Relaxed structures: amorphous As27Ga10Ge8S55

A learned potential made each cell by melting and quenching, and set its density. DFT then relaxed only the atoms.

A cell of the glass (As22Ga8Ge6S44), relaxed in r2SCAN-D3:
80
Lattice="12.8179 0 0 0 12.8179 0 0 0 12.8179" pbc="T T T"
S 12.237 1.882 0.048
S 8.439 4.63 0.15
Ga 3.161 7.077 0.084
S 2.939 2.997 0.229
S 4.897 5.645 0.22
Ga 7.831 11.499 0.528
S 5.621 11.873 0.66
S 8.88 0.672 0.859
As 10.425 4.431 1.302
S 1.367 6.645 1.338
Ga 1.187 2.284 1.394
S 9.317 10.129 1.541
Ge 10.476 12.075 1.462
As 3.966 4.286 1.749
As 10.905 6.815 1.91
S 5.846 2.966 2.119
Ge 7.368 4.545 2.119
S 0.369 10.035 2.547
S 1.485 0.423 2.703
S 6.919 6.515 3.027
Ge 1.469 8.133 2.964
S 0.382 3.596 3.139
S 3.613 8.634 3.179
S 9.233 4.007 3.341
Ga 9.123 6.483 3.562
S 11.118 12.469 3.574
As 11.595 10.302 4.178
S 5.571 12.001 4.268
As 0.895 1.789 4.419
S 3.07 2.523 4.721
S 0.51 7.214 4.75
As 1.887 5.429 4.873
As 3.472 11.942 5.048
S 6.405 8.631 5.294
S 8.606 11.263 5.338
Ga 4.104 8.552 5.357
S 5.616 4.192 5.58
S 9.89 7.129 5.631
As 6.499 10.744 5.942
S 0.162 10.821 5.898
S 7.879 1.808 6.032
S 0.454 4.372 6.297
Ge 3.708 1.232 6.432
S 3.224 6.722 6.566
S 3.588 10.393 6.637
S 10.814 0.646 6.913
Ge 5.91 2.394 6.94
As 8.388 6.117 6.88
As 5.371 5.926 6.951
As 8.69 12.771 7.085
As 11.967 11.657 7.768
As 1.826 1.262 8.057
As 1.555 3.807 8.199
S 10.274 10.238 8.256
S 12.24 7.234 8.387
S 5.968 12.463 8.781
S 9.251 5.15 8.894
S 6.272 3.16 9.028
As 8.467 7.305 9.039
S 5.126 8.447 9.042
As 4.906 4.944 9.184
S 12.491 3.403 9.315
Ga 11.542 5.455 9.479
S 1.7 9.982 9.603
S 3.006 1.413 9.982
Ga 0.342 8.227 10.136
As 6.273 6.855 10.21
As 4.193 12.326 10.248
As 7.585 0.034 10.338
Ge 3.321 8.713 10.402
Ga 10.331 10.597 10.499
S 2.165 6.778 10.71
S 11.231 12.63 10.793
S 8.018 10.713 11.073
S 11.53 5.67 11.761
S 11.621 9.082 11.759
As 5.664 0.667 11.952
As 10.134 7.324 12.394
S 3.969 9.139 12.455
As 12.424 12.493 12.683

A cell of the glass (As22Ga8Ge7S45), relaxed in r2SCAN-D3:
82
Lattice="12.9242 0 0 0 12.9242 0 0 0 12.9242" pbc="T T T"
Ga 1.34 7.084 0.082
S 7.262 5.709 0.221
S 0.464 4.887 0.336
As 1.474 1.111 0.543
Ge 8.297 1.566 0.607
S 9.956 8.107 0.61
S 7.518 12.406 0.598
Ga 2.186 3.407 0.868
As 3.696 0.446 1.111
S 6.57 2.738 1.483
S 10.193 1.928 1.667
S 0.299 8.187 1.711
As 6.011 8.73 1.94
S 10.47 5.26 2.212
As 7.08 6.436 2.3
As 9.47 7.216 2.641
Ga 7.431 11.956 2.806
S 2.707 10.555 3.008
S 2.814 3.583 3.241
Ga 9.717 3.447 3.314
Ge 1.702 8.576 3.332
S 7.525 9.742 3.269
As 12.761 2.69 3.495
As 0.944 4.914 3.728
S 3.269 6.997 3.711
S 5.532 12.918 3.683
S 9.215 12.741 4
S 7.733 3.142 4.303
As 1.858 1.581 4.408
S 11.186 2.864 5.022
S 0.282 8.603 5.037
As 2.911 11.466 5.033
As 8.525 1.369 5.425
As 6.158 0.312 5.757
S 1.095 5.212 5.924
Ge 0.711 10.613 5.89
As 2.79 6.787 5.982
S 5.024 2.16 6.12
S 11.986 11.919 6.115
S 4.31 10.106 6.157
S 4.549 5.333 6.362
S 1.434 1.859 6.526
S 8.255 11.069 6.75
S 7.002 7.867 6.987
Ga 3.424 1.641 7.627
As 8.632 9.109 7.621
S 8.776 4.615 7.717
S 1.209 10.018 8.054
S 11.394 7.002 8.196
Ga 3.467 10.508 8.22
As 10.898 4.753 8.394
Ge 9.471 11.954 8.544
S 10.353 1.048 8.559
Ge 4.132 5.038 8.558
Ga 7.509 6.23 8.614
S 2.362 6.356 8.938
As 0.092 11.918 8.867
S 3.792 12.668 8.891
As 11.14 10.358 9.205
S 3.401 3.099 9.335
S 5.807 5.575 9.885
S 4.342 9.351 9.929
S 8.599 7.667 10.208
S 8.067 11.619 10.238
As 11.078 7.426 10.375
Ge 2.874 7.83 10.547
Ga 10.435 1.352 10.863
As 0.168 4.342 10.947
As 10.717 5.015 10.896
S 12.649 2.167 10.982
S 1.002 11.421 10.973
As 2.515 0.063 11.122
S 0.689 8.151 11.079
As 9.863 10.807 11.388
S 8.504 2.348 11.468
S 10.899 12.542 12.264
Ge 8.068 7.627 12.433
S 3.887 11.799 12.467
S 3.537 7.142 12.554
S 6.558 9.205 12.716
As 5.167 2.121 12.786
S 4.074 4.05 12.796

A cell of the glass (As22Ga8Ge6S44), relaxed in r2SCAN-D3:
80
Lattice="12.8179 0 0 0 12.8179 0 0 0 12.8179" pbc="T T T"
S 9.84 6.966 0.079
S 7.479 9.691 0.488
Ge 9.168 11.205 0.582
As 4.646 2.62 0.711
S 11.207 10.405 0.778
Ga 11.726 6.421 1.163
S 12.268 4.251 1.282
Ge 8.34 7.84 1.469
S 6.875 6.18 1.628
S 8.692 12.682 2.225
S 2.647 11.139 2.384
As 4.773 11.839 2.379
S 4.839 8.746 2.518
Ga 10.974 9.457 2.817
Ge 4.237 1.46 2.915
S 12.54 7.708 2.881
S 11.964 1.397 3.068
Ge 11.481 3.786 3.306
S 9.374 4.373 3.356
Ga 5.591 6.768 3.387
S 9.044 8.492 3.416
As 2.927 9.181 3.525
Ge 10.254 12.779 3.788
S 2.341 2.191 3.877
S 3.824 5.457 3.917
As 0.957 0.412 4.31
S 5.965 1.94 4.264
S 11.327 10.983 4.495
S 0.016 4.371 4.899
As 5.133 11.594 4.895
Ga 12.293 6.584 4.982
S 6.994 6.95 5.243
S 7.129 10.768 5.2
S 9.403 1.172 5.38
Ga 8.95 5.414 5.367
S 3.659 10.073 5.533
As 4.398 4.575 5.914
As 4.886 1.055 6.092
S 10.427 6.894 6.135
S 1.141 7.68 6.123
Ga 8.114 12.448 6.399
S 0.661 0.796 6.51
S 8.044 3.857 6.768
As 5.537 6.569 6.908
As 0.794 11.366 7.09
S 2.553 4.418 7.231
S 6.466 0.701 7.543
Ge 1.412 6.271 7.769
As 9.465 9.525 8.073
S 9.504 11.726 8.064
As 6.91 4.963 8.293
S 2.683 11.324 8.352
S 12.307 5.492 8.682
S 8.628 6.273 8.97
S 11.484 9.27 9.048
As 12.36 11.365 9.244
As 5.996 9.667 9.252
S 2.377 7.475 9.394
S 3.936 1.733 9.454
S 10.494 1.939 9.454
As 12.435 1.212 10.091
S 5.525 7.606 10.131
S 8.241 9.456 10.176
As 1.741 10.643 10.324
As 3.541 3.554 10.646
As 12.769 5.118 10.802
As 7.671 7.262 10.77
S 4.886 10.655 10.844
Ga 4.233 0.08 11.004
As 7.066 2.503 11.136
As 2.055 6.323 11.271
S 8.873 12.291 11.495
Ga 9.945 1.48 11.691
S 2.125 12.38 11.709
As 5.606 4.301 11.911
S 12.803 7.201 11.895
S 12.115 1.089 12.25
S 8.711 3.144 12.529
As 5.969 0.799 12.612
S 2.608 2.907 12.662

A cell of the glass (As22Ga8Ge7S45), relaxed in r2SCAN-D3:
82
Lattice="12.9242 0 0 0 12.9242 0 0 0 12.9242" pbc="T T T"
As 3.756 6.265 0.074
As 7.977 9.393 0.284
S 11.055 1.546 0.8
S 2.028 7.55 0.815
Ga 3.793 12.405 0.943
S 2.135 1.032 0.985
Ge 1.211 10.234 1.325
Ga 7.805 0.862 1.688
As 10.47 3.48 1.767
S 5.429 0.909 1.86
S 8.271 3.034 2.212
S 4.448 5.854 2.182
S 3.382 10.653 2.214
S 12.691 12.086 2.76
S 8.744 12.135 2.947
Ge 1.323 0.674 3.011
As 2.268 3.74 3.012
As 2.667 7.187 2.982
S 0.336 8.835 3.042
As 7.714 7.48 3.155
S 9.963 7.61 3.275
S 1.113 5.564 3.378
As 6.845 11.088 3.461
S 0.378 2.594 3.571
Ga 4.9 0.778 4.068
S 7.124 5.808 4.468
Ga 12.795 10.517 4.453
S 2.763 0.39 4.727
S 7.345 9.196 4.786
S 5.353 2.893 4.909
As 9.555 1.959 5.089
S 10.535 10.704 5.214
S 10.457 3.957 5.306
Ga 9.656 8.614 5.252
S 6.185 12.291 5.261
As 3.268 3.501 5.54
S 3.794 5.675 5.783
Ge 2.962 10.838 5.848
Ga 8.74 5.302 5.96
S 0.191 6.585 6.334
S 0.763 10.962 6.403
As 7.408 2.254 6.555
S 10.964 1.044 6.763
S 9.581 7.174 7.023
Ge 2.207 6.413 7.182
As 10.73 11.823 7.315
S 3.073 8.456 7.393
S 7.643 4.128 7.608
S 8.451 11.713 7.739
Ga 11.665 6.427 8.071
S 3.499 11.683 8.146
As 5.37 10.483 8.476
As 8.143 0.833 8.595
S 1.413 2.165 8.638
As 3.22 3.489 8.932
S 11.319 4.353 8.885
S 2.331 5.549 9.226
S 6.044 0.716 9.332
As 4.374 8.322 9.251
S 11.888 8.048 9.601
S 0.274 11.513 9.807
Ga 2.414 11.013 10.13
S 8.057 7.21 10.153
S 10.805 0.497 10.361
As 5.977 11.684 10.578
As 12.587 4.649 10.712
S 2.825 8.898 10.741
As 0.697 2.303 10.783
Ge 10.103 7.881 10.888
S 8.885 3.491 11.346
As 9.399 10.172 11.329
S 3.928 12.34 11.448
As 3.041 2.92 11.455
As 12.341 12.35 11.701
Ge 9.627 1.507 11.974
As 7.182 7.26 12.242
Ge 10.653 4.512 12.346
S 5.913 9.155 12.305
S 7.91 0.246 12.46
S 2.196 4.631 12.603
S 11.083 10.712 12.708
S 10.424 6.709 12.791

A cell of the glass (As22Ga8Ge6S45), relaxed in r2SCAN-D3:
81
Lattice="12.8732 0 0 0 12.8732 0 0 0 12.8732" pbc="T T T"
S 9.19 12.744 0.207
As 12.3 8.589 0.255
S 8.982 9.174 0.354
S 0.305 12.628 0.738
S 3.449 0.793 0.764
S 10.924 2.793 0.883
Ge 9.304 7.054 0.882
S 1.502 8.117 0.947
S 11.414 6.697 1.337
S 7.265 3.011 1.504
Ga 9.058 1.701 1.672
As 8.629 9.473 2.593
S 4.391 8.475 2.833
S 1.873 2.876 2.87
S 8.173 7.211 2.958
S 5.134 4.844 3.149
As 0.282 4.377 3.185
As 7.035 12.72 3.305
As 1.024 10.971 3.388
S 10.711 9.177 3.509
Ge 6.793 3.254 3.638
Ga 5.847 6.988 3.647
S 9.085 0.777 3.705
As 3.395 11.89 3.694
S 1.585 6.052 3.804
Ga 3.052 4.365 4.147
S 10.817 11.04 4.346
S 8.592 4.32 4.431
As 5.631 1.374 4.695
As 3.664 9.527 4.711
S 1.461 9.255 4.81
S 7.03 10.951 4.752
As 0.464 12.724 5.117
S 12.343 3.504 5.362
S 2.711 0.166 5.454
S 6.236 7.335 5.831
As 11.525 5.557 6.051
S 3.266 3.781 6.313
S 8.045 4.814 6.371
As 4.143 7.632 6.45
As 7.162 0.944 6.599
Ge 10.965 10.747 6.618
As 6.107 11.572 6.737
Ge 1.159 3.803 6.97
S 0.124 11.542 7.034
S 10.629 8.628 7.154
S 0.379 5.833 7.496
S 10.229 2.478 7.669
As 9.827 4.65 7.755
S 9.632 12.001 7.867
As 8.514 8.448 7.974
S 6.122 2.067 8.202
S 1.011 2.212 8.431
As 7.805 10.849 8.424
S 4.526 8.5 8.482
S 3.394 12.103 8.901
Ga 11.786 2.51 9.333
S 6.409 5.591 9.317
As 4.314 6.338 9.338
Ga 4.784 0.858 9.522
As 1.06 8.616 9.994
S 9.139 8.19 10.097
S 0.408 10.746 10.376
S 11.241 0.605 10.486
S 11.734 4.373 10.574
S 3.73 2.536 10.67
Ga 7.429 6.932 10.799
As 8.492 0.594 10.916
Ge 2.337 11.787 10.855
S 8.18 2.761 11.064
S 12.341 7.543 11.114
S 6.052 0.142 11.44
Ga 10.045 3.799 11.837
As 4.248 6.714 11.823
Ge 2.619 8.56 11.912
S 6.012 8.03 12.135
As 1.693 0.942 12.211
S 3.623 10.506 12.177
As 5 1.989 12.425
S 8.453 5.504 12.474
Ga 11.387 0.737 12.707

A cell of the glass (As22Ga8Ge7S45), relaxed in r2SCAN-D3:
82
Lattice="12.9242 0 0 0 12.9242 0 0 0 12.9242" pbc="T T T"
S 3.642 6.272 0.046
Ge 10.544 1.893 0.144
S 0.466 10.472 0.135
As 3.429 8.47 0.235
Ge 8.124 12.196 0.199
Ga 9.044 4.88 0.287
S 2.916 0.651 0.485
S 7.028 5.885 0.554
S 10.92 6.125 0.797
S 12.073 0.474 1.073
S 1.051 3.765 1.358
As 1.337 8.855 1.516
S 9.332 3.016 1.571
Ga 2.955 5.243 1.904
Ge 2.574 2.137 2.079
S 8.143 9.283 2.066
As 4.668 9.468 2.219
S 8.57 12.819 2.284
S 4.217 3.482 2.649
S 2.626 10.214 2.834
Ga 12.627 0.727 3.369
S 5.063 7.589 3.531
S 1.993 6.364 3.607
As 8.485 10.998 3.609
S 1.886 1.022 3.841
As 7.663 5.555 4.268
S 11.345 2.288 4.354
S 12.218 11.693 4.542
As 7.024 8.001 4.575
S 6.438 11.294 4.612
As 1.43 4.459 4.683
S 7.764 1.807 5.111
S 9.534 5.147 5.449
S 5.997 5.12 5.732
S 0.066 5.471 6.191
As 12.386 1.961 6.303
S 3.526 9.563 6.315
As 5.96 2.26 6.422
S 2.922 4.06 6.408
As 3.388 7.359 6.391
As 12.161 12.345 6.615
As 5.97 7.175 6.723
S 0.141 8.98 6.725
Ga 6.916 11.582 6.818
S 9.63 8.706 6.876
Ge 8.882 1.572 7.039
Ga 9.695 6.457 7.206
S 1.697 12.346 7.347
S 5.383 0.271 7.583
S 8.952 12.344 7.554
S 10.728 2.553 7.72
Ga 1.826 10.073 7.697
As 1.45 4.913 7.893
S 7.376 2.929 8.109
S 6.112 9.827 8.117
Ge 11.469 8.602 8.179
S 2.571 6.843 8.447
As 7.489 6.778 8.711
S 11.329 6.414 8.762
As 2.216 0.382 9.396
As 7.827 9.144 9.448
Ge 6.5 1.095 9.685
S 5.711 5.975 9.805
S 2.425 9.652 9.906
S 11.431 9.988 9.891
S 4.629 2.41 10.208
S 0.298 12.889 10.495
As 5.73 11.426 10.799
S 8.771 4.453 10.958
As 3.178 11.52 10.965
Ga 0.357 9.427 11.087
Ge 6.674 4.888 11.527
S 11.587 3.291 11.639
As 6.493 9.156 11.575
S 9.385 0.506 11.727
S 0.271 7.202 11.685
As 11.02 7.175 11.848
S 5.349 3.135 12.003
As 0.863 3.343 12.022
Ga 0.904 0.947 12.468
As 8.608 9.795 12.833
S 5.927 12.47 12.821
